Relaxed surfaces of FeNbO4 (Cc)

Miller indices refer to the conventional cell with roughly a = 9.0 Å, b = 6.7 Å, c = 9.0 Å, beta = 94.8°. A slab's termination, or an adsorbate's site, needn't be the most stable one. Unless it was free, the lattice is the bulk crystal's, which may come from another functional.

A (010) slab (16 Fe, 16 Nb and 64 O atoms), relaxed in r2SCAN:
96
Lattice="8.9632 0 0 0.7524 8.9349 0 0 0 27.5121" pbc="T T F"
O 4.468 0.013 7.295
O 9.326 4.48 7.295
O 2.432 2.23 7.392
O 7.29 6.697 7.392
Nb 3.473 1.097 8.359
Nb 8.33 5.564 8.359
Fe 1.37 3.385 8.537
Fe 6.228 7.853 8.537
O 6.991 0.291 8.61
O 8.838 1.989 8.61
O 4.999 2.47 8.6
O 6.835 4.158 8.602
O 2.886 4.758 8.61
O 4.733 6.457 8.61
O 0.893 6.937 8.601
O 2.729 8.625 8.601
Fe 8.951 0.011 8.985
Nb 6.946 2.195 8.995
Fe 4.845 4.479 8.985
Nb 2.84 6.662 8.995
O 0.38 4.464 9.936
O 5.238 8.931 9.936
O 2.447 2.213 9.987
O 7.305 6.68 9.987
O 6.933 2.207 10.82
O 4.858 4.466 10.836
O 2.828 6.675 10.82
O 0.752 8.934 10.836
Nb 2.482 2.176 11.837
Fe 0.384 4.459 11.801
Nb 7.34 6.643 11.837
Fe 5.242 8.926 11.8
O 2.483 0.243 12.052
O 4.408 2.013 12.052
O 0.471 2.414 12.058
O 2.413 4.2 12.058
O 7.341 4.71 12.052
O 9.266 6.48 12.052
O 5.329 6.882 12.058
O 7.271 8.667 12.059
Fe 5.867 3.367 12.171
Fe 1.762 7.835 12.171
Nb 7.988 1.06 12.369
Nb 3.882 5.528 12.368
O 6.93 2.212 13.423
O 2.825 6.679 13.423
O 4.871 4.452 13.497
O 0.766 8.919 13.497
O 0.39 4.452 14.015
O 5.248 8.919 14.015
O 2.449 2.212 14.089
O 7.307 6.679 14.089
Nb 3.506 1.06 15.144
Nb 8.364 5.528 15.144
Fe 1.386 3.367 15.341
Fe 6.244 7.835 15.341
O 6.964 0.243 15.46
O 8.89 2.013 15.46
O 4.953 2.414 15.454
O 6.895 4.2 15.454
O 2.859 4.71 15.46
O 4.784 6.48 15.46
O 0.847 6.882 15.454
O 2.79 8.667 15.454
Nb 6.963 2.176 15.676
Fe 4.866 4.459 15.711
Nb 2.858 6.643 15.675
Fe 0.76 8.926 15.712
O 2.452 2.207 16.692
O 0.376 4.466 16.676
O 7.31 6.675 16.692
O 5.234 8.934 16.676
O 6.929 2.213 17.525
O 2.824 6.68 17.525
O 4.862 4.464 17.576
O 0.756 8.931 17.576
Fe 4.469 0.011 18.527
Nb 2.464 2.195 18.517
Fe 9.327 4.479 18.527
Nb 7.322 6.662 18.517
O 2.509 0.291 18.902
O 4.357 1.989 18.902
O 0.518 2.47 18.912
O 2.353 4.158 18.911
O 7.368 4.758 18.902
O 9.215 6.457 18.902
O 5.375 6.937 18.912
O 7.211 8.625 18.911
Fe 5.852 3.385 18.975
Fe 1.746 7.853 18.975
Nb 7.955 1.097 19.153
Nb 3.849 5.564 19.153
O 6.914 2.23 20.12
O 2.808 6.697 20.12
O 8.95 0.013 20.217
O 4.845 4.48 20.217
